Relaxed structures from a DFT study of these cases:
- tetrakis(dimethylamido)hafnium adsorbed on a full inhibitor layer of pyridine (bound by pyridine → C5H4N* + ½ H2; 4.5 per nm²) on bare TiN(100)
- the reaction [C5H4N]* + Hf(NMe2)4 → NMe2* + [C5H4N]Hf(NMe2)3* (Hf(NMe2)4 = tetrakis(dimethylamido)hafnium) at a full inhibitor layer of pyridine (bound by pyridine → C5H4N* + ½ H2; 4.5 per nm²) on bare TiN(100)
- tetrakis(dimethylamido)hafnium adsorbed on a full inhibitor layer of pyridine (bound by pyridine → C5H4N* + ½ H2; 4.5 per nm²), less one molecule per cell, on bare TiN(100)
- the reaction Hf(NMe2)4 → C8H23HfN4* + H* (by C-H scission, on the surface's metal atoms; Hf(NMe2)4 = tetrakis(dimethylamido)hafnium) at a full inhibitor layer of pyridine (bound by pyridine → C5H4N* + ½ H2; 4.5 per nm²), less one molecule per cell, on bare TiN(100)
- the reaction [C5H4N]* + Hf(NMe2)4 → NMe2* + [C5H4N]Hf(NMe2)3* (Hf(NMe2)4 = tetrakis(dimethylamido)hafnium) at a full inhibitor layer of pyridine (bound by pyridine → C5H4N* + ½ H2; 4.5 per nm²), less one molecule per cell, on bare TiN(100)

They can include metastable forms and reference structures, such as a clean host or a free molecule. Learned potentials proposed many of the starting structures, and made any amorphous part.

A slab (C43H52HfN91Ti80), relaxed in r2SCAN+rVV10 with the first 80 atoms held:
267
Lattice="13.3585 0 0 0 13.3585 0 0 0 30" pbc="T T F"
N 0 0 6
N 6.679 0 6
Ti 4.676 0.668 6
Ti 11.355 0.668 6
N 2.672 1.336 6
N 9.351 1.336 6
Ti 0.668 2.004 6
Ti 7.347 2.004 6
N 5.343 2.672 6
N 12.023 2.672 6
Ti 3.34 3.34 6
Ti 10.019 3.34 6
N 1.336 4.008 6
N 8.015 4.008 6
Ti 6.011 4.676 6
Ti 12.691 4.676 6
N 4.008 5.343 6
N 10.687 5.343 6
Ti 2.004 6.011 6
Ti 8.683 6.011 6
N 0 6.679 6
N 6.679 6.679 6
Ti 4.676 7.347 6
Ti 11.355 7.347 6
N 2.672 8.015 6
N 9.351 8.015 6
Ti 0.668 8.683 6
Ti 7.347 8.683 6
N 5.343 9.351 6
N 12.023 9.351 6
Ti 3.34 10.019 6
Ti 10.019 10.019 6
N 1.336 10.687 6
N 8.015 10.687 6
Ti 6.011 11.355 6
Ti 12.691 11.355 6
N 4.008 12.023 6
N 10.687 12.023 6
Ti 2.004 12.691 6
Ti 8.683 12.691 6
Ti 0 0 8.112
Ti 6.679 0 8.112
N 4.676 0.668 8.112
N 11.355 0.668 8.112
Ti 2.672 1.336 8.112
Ti 9.351 1.336 8.112
N 0.668 2.004 8.112
N 7.347 2.004 8.112
Ti 5.343 2.672 8.112
Ti 12.023 2.672 8.112
N 3.34 3.34 8.112
N 10.019 3.34 8.112
Ti 1.336 4.008 8.112
Ti 8.015 4.008 8.112
N 6.011 4.676 8.112
N 12.691 4.676 8.112
Ti 4.008 5.343 8.112
Ti 10.687 5.343 8.112
N 2.004 6.011 8.112
N 8.683 6.011 8.112
Ti 0 6.679 8.112
Ti 6.679 6.679 8.112
N 4.676 7.347 8.112
N 11.355 7.347 8.112
Ti 2.672 8.015 8.112
Ti 9.351 8.015 8.112
N 0.668 8.683 8.112
N 7.347 8.683 8.112
Ti 5.343 9.351 8.112
Ti 12.023 9.351 8.112
N 3.34 10.019 8.112
N 10.019 10.019 8.112
Ti 1.336 10.687 8.112
Ti 8.015 10.687 8.112
N 6.011 11.355 8.112
N 12.691 11.355 8.112
Ti 4.008 12.023 8.112
Ti 10.687 12.023 8.112
N 2.004 12.691 8.112
N 8.683 12.691 8.112
Ti 4.681 0.658 10.238
Ti 11.37 0.673 10.228
Ti 7.329 2.003 10.228
N 12.027 2.679 10.249
Ti 10.024 3.349 10.235
N 8.022 4.013 10.244
Ti 6.029 4.668 10.228
Ti 12.717 4.672 10.228
N 10.687 5.348 10.248
Ti 1.98 6.01 10.237
Ti 8.657 6.035 10.223
N 6.67 6.676 10.244
N 13.354 6.677 10.239
Ti 4.673 7.339 10.238
Ti 11.354 7.346 10.233
N 2.677 8.007 10.249
N 9.353 8.026 10.249
Ti 0.682 8.647 10.207
Ti 7.353 8.68 10.242
N 12.016 9.354 10.238
Ti 3.344 10.013 10.231
Ti 9.987 10.044 10.223
N 1.334 10.689 10.234
Ti 6.026 11.374 10.249
Ti 12.667 11.376 10.215
N 10.681 12.034 10.245
Ti 2.008 12.726 10.231
Ti 8.681 12.672 10.242
N 6.685 0.001 10.256
N 13.356 0 10.252
N 2.674 1.332 10.259
N 9.351 1.336 10.252
Ti 0.659 1.993 10.254
N 5.337 2.669 10.252
Ti 3.328 3.304 10.257
N 1.34 3.995 10.262
N 4.001 5.329 10.257
N 5.345 9.352 10.258
N 8.004 10.684 10.261
N 4.009 12.017 10.251
N 4.69 0.661 12.237
Ti 9.358 1.35 12.24
Ti 3.999 5.331 12.244
Ti 10.692 5.357 12.235
Ti 12.02 9.352 12.215
Ti 1.343 10.682 12.206
N 11.342 0.708 12.292
N 0.686 1.962 12.318
N 7.392 2.041 12.262
N 5.984 4.647 12.293
N 12.679 4.718 12.281
N 2.016 5.976 12.308
N 8.719 6.041 12.269
N 7.307 8.649 12.291
N 0.65 8.721 12.252
Ti 5.327 9.341 12.251
N 10.046 10.044 12.29
N 12.706 11.316 12.268
N 1.962 12.66 12.292
Ti 6.694 0.01 12.431
Ti 2.682 1.307 12.447
Ti 5.347 2.664 12.369
Ti 12.017 2.686 12.418
N 3.338 3.329 12.446
N 10.024 3.354 12.414
Ti 1.329 3.986 12.388
Ti 8.03 4.031 12.352
Ti 0.003 6.695 12.405
Ti 6.663 6.665 12.413
N 4.667 7.333 12.416
N 11.353 7.358 12.409
Ti 2.662 8.007 12.363
Ti 9.357 8.034 12.361
N 3.328 10.014 12.404
Ti 7.992 10.672 12.442
N 6.009 11.346 12.43
Ti 4.003 12.006 12.359
Ti 10.675 12.023 12.414
N 8.684 12.7 12.417
Ti 13.331 13.341 12.378
C 6.506 0.889 14.45
N 5.794 2.062 14.425
N 7.81 4.767 14.425
C 0.69 7.175 14.445
N 1.933 7.759 14.438
N 9.084 8.721 14.437
N 3.676 12.618 14.415
N 12.651 12.934 14.45
C 3.134 0.516 14.483
C 12.727 3.092 14.462
N 0.598 3.703 14.466
C 7.079 5.932 14.455
C 8.279 9.834 14.481
C 11.42 12.336 14.454
H 8.928 3.35 15.421
H 5.003 3.682 15.428
H 10.198 7.293 15.421
H 4.454 10.954 15.354
H 0.902 0.299 15.504
C 5.579 2.766 15.539
C 8.349 4.261 15.538
H 2.138 4.582 15.525
H 3.481 8.65 15.469
C 4.022 11.939 15.515
C 1.175 4.082 15.611
C 2.493 8.208 15.568
C 9.559 8.162 15.553
C 13.302 13.166 15.593
C 7.081 0.509 15.667
H 11.156 2.339 15.714
C 12.112 2.854 15.696
C 6.822 6.502 15.704
H 12.424 6.569 15.706
C 0.034 7.059 15.674
H 6.235 7.415 15.75
C 7.83 10.243 15.743
H 9.895 11.51 15.704
C 10.868 11.982 15.687
H 7.714 12.988 15.693
C 2.999 1.078 15.758
H 2.595 2.08 15.846
H 7.117 11.059 15.806
C 6.865 1.239 16.83
C 6.074 2.379 16.771
C 0.589 3.871 16.849
C 8.166 4.84 16.785
C 0.599 7.544 16.845
C 1.857 8.138 16.797
C 9.247 8.636 16.817
C 3.869 12.457 16.787
C 12.797 12.809 16.832
C 3.357 0.386 16.905
C 12.712 3.236 16.89
C 7.359 5.967 16.87
C 8.325 9.67 16.91
C 11.55 12.202 16.878
H 4.728 5.174 17.38
H 5.873 2.98 17.645
H 4.503 9.466 17.551
H 1.086 4.209 17.748
H 8.624 4.393 17.659
H 3.103 5.782 17.726
H 4.883 7.743 17.679
H 9.679 8.169 17.693
H 2.33 8.534 17.689
H 4.17 11.878 17.651
H 0.018 13.014 17.724
H 7.306 0.926 17.771
H 12.225 3.042 17.841
H 7.168 6.438 17.83
H 0.074 7.459 17.79
H 11.113 11.901 17.826
H 3.246 0.847 17.883
H 3.448 4.052 17.888
H 8.014 10.044 17.881
C 3.864 5.059 18.052
C 4.932 8.696 18.213
H 5.995 8.949 18.346
H 6.115 4.336 19.392
N 4.217 5.273 19.443
H 13.205 5.846 19.452
N 4.232 8.618 19.476
H 3.665 10.656 19.621
H 4.771 3.272 19.839
H 13.312 8.358 19.78
C 5.16 4.297 19.938
H 1.142 4.867 20.162
C 4.233 9.888 20.168
C 0.551 5.777 20.297
Hf 3.456 6.928 20.333
H 5.255 10.276 20.307
N 1.415 6.935 20.384
C 0.665 8.156 20.596
H 1.336 9.018 20.659
H 5.369 4.474 20.995
H 13.308 5.654 21.21
H 3.785 9.791 21.162
H 6.008 7.2 21.539
H 0.083 8.116 21.529
N 4.049 6.959 22.271
C 5.47 7.144 22.493
H 5.682 8.074 23.042
H 5.907 6.314 23.067
H 2.241 6.779 23.305
C 3.306 6.906 23.508
H 3.633 6.068 24.141
H 3.434 7.825 24.099

A slab (C43H52HfN91Ti80), relaxed in r2SCAN+rVV10 with the first 80 atoms held:
267
Lattice="13.3585 0 0 0 13.3585 0 0 0 30" pbc="T T F"
N 0 0 6
N 6.679 0 6
Ti 4.676 0.668 6
Ti 11.355 0.668 6
N 2.672 1.336 6
N 9.351 1.336 6
Ti 0.668 2.004 6
Ti 7.347 2.004 6
N 5.343 2.672 6
N 12.023 2.672 6
Ti 3.34 3.34 6
Ti 10.019 3.34 6
N 1.336 4.008 6
N 8.015 4.008 6
Ti 6.011 4.676 6
Ti 12.691 4.676 6
N 4.008 5.343 6
N 10.687 5.343 6
Ti 2.004 6.011 6
Ti 8.683 6.011 6
N 0 6.679 6
N 6.679 6.679 6
Ti 4.676 7.347 6
Ti 11.355 7.347 6
N 2.672 8.015 6
N 9.351 8.015 6
Ti 0.668 8.683 6
Ti 7.347 8.683 6
N 5.343 9.351 6
N 12.023 9.351 6
Ti 3.34 10.019 6
Ti 10.019 10.019 6
N 1.336 10.687 6
N 8.015 10.687 6
Ti 6.011 11.355 6
Ti 12.691 11.355 6
N 4.008 12.023 6
N 10.687 12.023 6
Ti 2.004 12.691 6
Ti 8.683 12.691 6
Ti 0 0 8.112
Ti 6.679 0 8.112
N 4.676 0.668 8.112
N 11.355 0.668 8.112
Ti 2.672 1.336 8.112
Ti 9.351 1.336 8.112
N 0.668 2.004 8.112
N 7.347 2.004 8.112
Ti 5.343 2.672 8.112
Ti 12.023 2.672 8.112
N 3.34 3.34 8.112
N 10.019 3.34 8.112
Ti 1.336 4.008 8.112
Ti 8.015 4.008 8.112
N 6.011 4.676 8.112
N 12.691 4.676 8.112
Ti 4.008 5.343 8.112
Ti 10.687 5.343 8.112
N 2.004 6.011 8.112
N 8.683 6.011 8.112
Ti 0 6.679 8.112
Ti 6.679 6.679 8.112
N 4.676 7.347 8.112
N 11.355 7.347 8.112
Ti 2.672 8.015 8.112
Ti 9.351 8.015 8.112
N 0.668 8.683 8.112
N 7.347 8.683 8.112
Ti 5.343 9.351 8.112
Ti 12.023 9.351 8.112
N 3.34 10.019 8.112
N 10.019 10.019 8.112
Ti 1.336 10.687 8.112
Ti 8.015 10.687 8.112
N 6.011 11.355 8.112
N 12.691 11.355 8.112
Ti 4.008 12.023 8.112
Ti 10.687 12.023 8.112
N 2.004 12.691 8.112
N 8.683 12.691 8.112
Ti 4.681 0.657 10.238
Ti 11.369 0.673 10.228
Ti 7.33 2.003 10.228
Ti 10.025 3.349 10.237
N 8.022 4.013 10.245
Ti 6.029 4.668 10.228
Ti 12.716 4.671 10.227
N 10.687 5.348 10.248
Ti 1.98 6.009 10.236
Ti 8.657 6.035 10.222
N 6.67 6.677 10.245
N 13.354 6.676 10.239
Ti 4.673 7.339 10.241
Ti 11.354 7.346 10.234
N 9.353 8.026 10.249
Ti 0.682 8.647 10.206
Ti 7.352 8.68 10.242
N 12.016 9.354 10.239
Ti 3.345 10.013 10.232
Ti 9.986 10.044 10.223
N 1.333 10.689 10.234
Ti 12.667 11.376 10.215
N 10.681 12.033 10.246
Ti 2.008 12.725 10.23
Ti 8.68 12.673 10.245
N 6.685 0.001 10.256
N 13.356 0.001 10.253
N 2.673 1.332 10.26
N 9.351 1.336 10.254
Ti 0.659 1.993 10.253
N 5.337 2.668 10.253
N 12.027 2.678 10.251
Ti 3.329 3.305 10.258
N 1.34 3.995 10.261
N 4.002 5.329 10.258
N 2.676 8.007 10.25
N 5.345 9.352 10.259
N 8.005 10.685 10.263
Ti 6.026 11.373 10.251
N 4.009 12.017 10.251
N 4.689 0.661 12.238
Ti 9.358 1.35 12.241
Ti 4 5.331 12.244
Ti 10.692 5.357 12.235
Ti 12.021 9.352 12.215
Ti 1.341 10.682 12.206
N 11.342 0.708 12.293
N 0.686 1.96 12.317
N 7.392 2.041 12.263
N 5.984 4.647 12.293
N 12.678 4.718 12.28
N 2.015 5.975 12.307
N 8.719 6.042 12.269
N 7.307 8.649 12.291
N 0.649 8.721 12.252
Ti 5.327 9.34 12.253
N 10.046 10.045 12.29
N 12.706 11.316 12.268
N 1.961 12.66 12.293
Ti 6.693 0.011 12.433
Ti 2.681 1.306 12.449
Ti 5.348 2.665 12.37
Ti 12.018 2.685 12.42
N 3.338 3.329 12.447
N 10.024 3.354 12.417
Ti 1.329 3.987 12.385
Ti 8.03 4.032 12.352
Ti 0.001 6.693 12.405
Ti 6.664 6.664 12.413
N 4.666 7.332 12.418
N 11.353 7.358 12.41
Ti 2.659 8.006 12.363
Ti 9.357 8.034 12.359
N 3.327 10.014 12.406
Ti 7.992 10.671 12.446
N 6.009 11.347 12.431
Ti 4.002 12.006 12.359
Ti 10.675 12.023 12.415
N 8.684 12.7 12.42
Ti 13.332 13.34 12.379
N 5.793 2.066 14.43
N 7.813 4.769 14.426
C 0.684 7.175 14.444
N 1.929 7.753 14.439
N 9.087 8.719 14.436
N 3.674 12.614 14.416
C 3.135 0.514 14.484
C 6.503 0.89 14.451
C 12.735 3.091 14.464
N 0.606 3.704 14.459
C 7.076 5.93 14.456
C 8.281 9.832 14.485
C 11.419 12.336 14.455
N 12.655 12.926 14.454
H 8.942 3.357 15.418
H 5.012 3.687 15.438
H 10.207 7.289 15.409
H 4.456 10.952 15.353
H 0.913 0.27 15.512
C 5.587 2.771 15.546
C 8.359 4.266 15.536
H 2.155 4.581 15.506
C 9.565 8.155 15.547
H 3.48 8.638 15.471
C 4.025 11.937 15.515
C 1.194 4.079 15.6
C 2.49 8.201 15.569
C 13.308 13.147 15.598
C 7.083 0.509 15.666
H 11.177 2.333 15.727
C 12.133 2.848 15.702
C 6.822 6.5 15.705
H 12.413 6.578 15.703
C 0.026 7.062 15.673
H 9.883 11.524 15.701
C 10.861 11.988 15.687
H 7.713 12.986 15.689
C 3.006 1.078 15.758
H 2.605 2.081 15.847
H 6.229 7.41 15.754
C 7.832 10.232 15.751
H 7.119 11.047 15.82
C 6.877 1.24 16.829
C 6.088 2.381 16.776
C 0.621 3.859 16.842
C 8.18 4.847 16.783
C 0.593 7.543 16.846
C 1.852 8.131 16.798
C 9.251 8.619 16.815
C 3.879 12.458 16.787
C 12.797 12.792 16.836
C 3.368 0.387 16.905
C 12.746 3.222 16.892
C 7.368 5.97 16.871
C 8.325 9.649 16.915
C 11.543 12.201 16.88
H 4.727 5.239 17.38
H 4.388 9.501 17.493
H 5.892 2.982 17.652
H 1.13 4.188 17.737
H 8.644 4.404 17.656
H 9.682 8.146 17.688
H 2.331 8.518 17.69
H 4.185 11.882 17.651
H 0.021 12.984 17.729
H 7.326 0.925 17.767
H 12.27 3.022 17.848
H 3.11 5.832 17.781
H 7.181 6.441 17.831
H 0.067 7.46 17.791
H 11.101 11.903 17.827
H 3.263 0.85 17.882
H 5.166 7.954 17.866
H 8.008 10.009 17.888
H 3.503 4.118 18.015
C 3.903 5.142 18.103
C 4.895 8.926 18.286
H 5.826 9.465 18.52
H 6.237 4.533 19.318
H 13.339 5.595 19.436
H 3.013 10.61 19.364
N 4.33 5.437 19.459
N 4.065 8.765 19.457
H 4.959 3.477 19.942
C 5.33 4.515 19.942
H 13.12 8.051 19.908
C 3.682 10.04 20.028
H 1.4 4.744 20.074
H 4.562 10.672 20.231
C 0.701 5.562 20.269
Hf 3.441 7.028 20.34
N 1.411 6.814 20.42
C 0.509 7.909 20.704
H 1.056 8.852 20.804
H 5.617 4.768 20.964
H 3.162 9.9 20.982
H 0.133 5.306 21.178
H 13.313 7.746 21.641
H 5.932 7.877 21.627
N 4.082 7.106 22.265
C 5.416 7.594 22.551
H 6.029 6.832 23.057
H 2.355 6.416 23.226
H 5.396 8.481 23.204
C 3.363 6.758 23.47
H 3.87 5.954 24.026
H 3.275 7.616 24.154

A slab (C43H52HfN91Ti80), relaxed in r2SCAN+rVV10 with the first 80 atoms held:
267
Lattice="13.3585 0 0 0 13.3585 0 0 0 30" pbc="T T F"
N 0 0 6
N 6.679 0 6
Ti 4.676 0.668 6
Ti 11.355 0.668 6
N 2.672 1.336 6
N 9.351 1.336 6
Ti 0.668 2.004 6
Ti 7.347 2.004 6
N 5.343 2.672 6
N 12.023 2.672 6
Ti 3.34 3.34 6
Ti 10.019 3.34 6
N 1.336 4.008 6
N 8.015 4.008 6
Ti 6.011 4.676 6
Ti 12.691 4.676 6
N 4.008 5.343 6
N 10.687 5.343 6
Ti 2.004 6.011 6
Ti 8.683 6.011 6
N 0 6.679 6
N 6.679 6.679 6
Ti 4.676 7.347 6
Ti 11.355 7.347 6
N 2.672 8.015 6
N 9.351 8.015 6
Ti 0.668 8.683 6
Ti 7.347 8.683 6
N 5.343 9.351 6
N 12.023 9.351 6
Ti 3.34 10.019 6
Ti 10.019 10.019 6
N 1.336 10.687 6
N 8.015 10.687 6
Ti 6.011 11.355 6
Ti 12.691 11.355 6
N 4.008 12.023 6
N 10.687 12.023 6
Ti 2.004 12.691 6
Ti 8.683 12.691 6
Ti 0 0 8.112
Ti 6.679 0 8.112
N 4.676 0.668 8.112
N 11.355 0.668 8.112
Ti 2.672 1.336 8.112
Ti 9.351 1.336 8.112
N 0.668 2.004 8.112
N 7.347 2.004 8.112
Ti 5.343 2.672 8.112
Ti 12.023 2.672 8.112
N 3.34 3.34 8.112
N 10.019 3.34 8.112
Ti 1.336 4.008 8.112
Ti 8.015 4.008 8.112
N 6.011 4.676 8.112
N 12.691 4.676 8.112
Ti 4.008 5.343 8.112
Ti 10.687 5.343 8.112
N 2.004 6.011 8.112
N 8.683 6.011 8.112
Ti 0 6.679 8.112
Ti 6.679 6.679 8.112
N 4.676 7.347 8.112
N 11.355 7.347 8.112
Ti 2.672 8.015 8.112
Ti 9.351 8.015 8.112
N 0.668 8.683 8.112
N 7.347 8.683 8.112
Ti 5.343 9.351 8.112
Ti 12.023 9.351 8.112
N 3.34 10.019 8.112
N 10.019 10.019 8.112
Ti 1.336 10.687 8.112
Ti 8.015 10.687 8.112
N 6.011 11.355 8.112
N 12.691 11.355 8.112
Ti 4.008 12.023 8.112
Ti 10.687 12.023 8.112
N 2.004 12.691 8.112
N 8.683 12.691 8.112
Ti 4.676 0.653 10.239
Ti 11.372 0.678 10.223
N 9.348 1.336 10.248
Ti 0.665 1.999 10.249
Ti 7.328 2.002 10.228
N 5.337 2.665 10.246
N 12.027 2.684 10.244
Ti 10.022 3.354 10.233
N 8.027 4.018 10.244
Ti 6.035 4.668 10.222
Ti 12.708 4.672 10.227
N 4.005 5.328 10.248
Ti 1.981 6.008 10.229
Ti 8.67 6.047 10.24
N -0.001 6.68 10.239
N 6.681 6.678 10.244
Ti 4.688 7.338 10.231
N 2.669 8.008 10.247
Ti 0.638 8.676 10.224
Ti 7.369 8.692 10.247
N 12.02 9.356 10.202
Ti 3.324 10.011 10.23
Ti 12.663 11.325 10.235
Ti 6.019 11.376 10.246
N 4.001 12.014 10.245
N 10.681 12.033 10.246
Ti 1.99 12.711 10.242
Ti 8.673 12.664 10.238
N 6.682 0.001 10.256
N 2.671 1.323 10.264
Ti 3.33 3.298 10.253
N 1.34 3.995 10.255
N 10.693 5.37 10.262
Ti 11.376 7.407 10.252
N 9.365 8.033 10.271
N 5.345 9.354 10.252
Ti 10.047 10.021 10.275
N 1.327 10.685 10.254
N 8.022 10.684 10.265
N 13.351 13.351 10.255
N 4.679 0.653 12.24
Ti 9.358 1.355 12.233
Ti 4.002 5.33 12.231
Ti 10.686 5.353 12.244
N 0.663 8.664 12.21
Ti 5.332 9.338 12.24
N 12.661 11.361 12.234
N 11.332 0.732 12.253
N 0.68 1.961 12.318
N 7.387 2.039 12.272
Ti 8.033 4.026 12.348
N 5.985 4.642 12.27
N 12.687 4.73 12.272
N 2.036 5.958 12.268
N 8.729 6.05 12.292
Ti 2.698 8.003 12.344
N 7.307 8.654 12.267
N 10.074 10.041 12.338
Ti 1.31 10.676 12.325
Ti 4 11.983 12.348
N 1.945 12.655 12.299
Ti 6.685 0.027 12.441
Ti 13.323 0.021 12.373
Ti 5.345 2.671 12.357
Ti 12.005 2.713 12.407
N 3.34 3.323 12.447
N 10.024 3.366 12.419
Ti 1.345 3.963 12.375
Ti 0.007 6.69 12.405
Ti 6.67 6.661 12.407
N 4.677 7.33 12.409
N 11.383 7.378 12.445
Ti 9.397 8.071 12.395
N 3.325 10.005 12.404
Ti 7.97 10.7 12.431
N 6.007 11.348 12.423
Ti 10.671 12.01 12.402
N 8.68 12.704 12.41
Ti 2.696 1.284 12.464
Ti 12.243 9.417 12.979
H 0.388 10.179 13.858
N 5.713 2.071 14.416
C 12.698 3.184 14.446
N 0.637 3.643 14.446
N 7.74 4.708 14.417
C 0.838 7.044 14.414
N 2.078 7.632 14.383
C 8.133 9.857 14.443
N 3.64 12.507 14.397
C 11.331 12.525 14.437
N 12.561 13.13 14.417
C 3.121 0.411 14.52
C 6.418 0.895 14.475
C 6.968 5.845 14.45
N 8.857 8.693 14.471
H 11.242 10.079 14.793
C 11.944 9.242 15.077
H 11.335 8.341 15.171
H 4.293 10.741 15.236
H 0.729 0.7 15.43
H 8.796 3.244 15.414
H 4.837 3.675 15.371
H 3.771 8.274 15.373
C 13.125 0.222 15.54
C 5.393 2.753 15.519
C 8.185 4.134 15.537
H 2.309 4.224 15.501
C 2.795 7.812 15.498
C 3.894 11.728 15.454
C 1.288 3.861 15.589
H 9.591 7.101 15.562
C 9.043 8.038 15.621
C 7.507 10.269 15.625
H 6.854 11.133 15.593
C 6.877 0.494 15.735
H 11.028 2.714 15.702
C 12.056 3.062 15.679
H 12.746 6.153 15.694
C 6.545 6.291 15.706
C 0.349 6.652 15.658
H 0.23 11.286 15.691
H 9.704 11.939 15.699
C 10.678 12.418 15.667
C 2.947 0.874 15.829
H 5.907 7.168 15.761
H 7.508 12.976 15.809
H 2.583 1.882 15.983
H 1.296 9.896 15.95
N 12.588 9.516 16.31
C 0.384 10.396 16.297
C 2.333 7.437 16.747
C 12.525 0.096 16.78
C 5.759 2.333 16.784
C 0.707 3.661 16.833
C 7.855 4.609 16.797
C 1.072 6.849 16.825
C 8.539 8.482 16.832
C 7.72 9.603 16.825
C 3.67 12.143 16.753
C 11.269 12.873 16.842
C 3.201 0.08 16.938
C 6.542 1.192 16.889
C 12.732 3.284 16.875
C 6.98 5.683 16.879
H 11.319 6.372 16.984
H 0.588 10.773 17.316
H 2.94 7.604 17.628
H 3.877 11.479 17.583
H 13.034 0.46 17.663
H 5.467 2.911 17.652
H 1.285 3.835 17.733
H 8.234 4.107 17.678
H 8.747 7.931 17.739
H 7.26 9.954 17.745
H 12.232 3.133 17.826
H 6.663 6.061 17.846
H 0.683 6.51 17.781
H 10.76 12.775 17.791
H 3.04 0.469 17.939
H 6.888 0.849 17.859
H 9.935 6.048 18.028
C 11.017 6.249 18.024
H 9.789 10.484 18.12
Hf 12.444 9.068 18.311
H 11.51 5.343 18.408
N 11.347 7.415 18.805
H 1.72 10.802 18.93
H 2.868 9.466 19.113
C 10.054 10.742 19.147
H 9.784 11.801 19.298
N 0.829 8.947 19.397
N 11.456 10.501 19.398
C 1.921 9.888 19.491
H 9.404 10.157 19.821
H 2.007 7.284 19.976
H 9.714 7.21 20.137
C 10.812 7.303 20.147
H 0.262 7.092 20.215
C 1.081 7.812 20.262
H 2.101 10.181 20.537
H 11.203 6.414 20.666
H 11.069 8.18 20.746
C 11.86 11.051 20.671
H 11.726 12.145 20.697
H 12.909 10.832 20.871
H 1.203 8.118 21.313
H 11.264 10.642 21.506
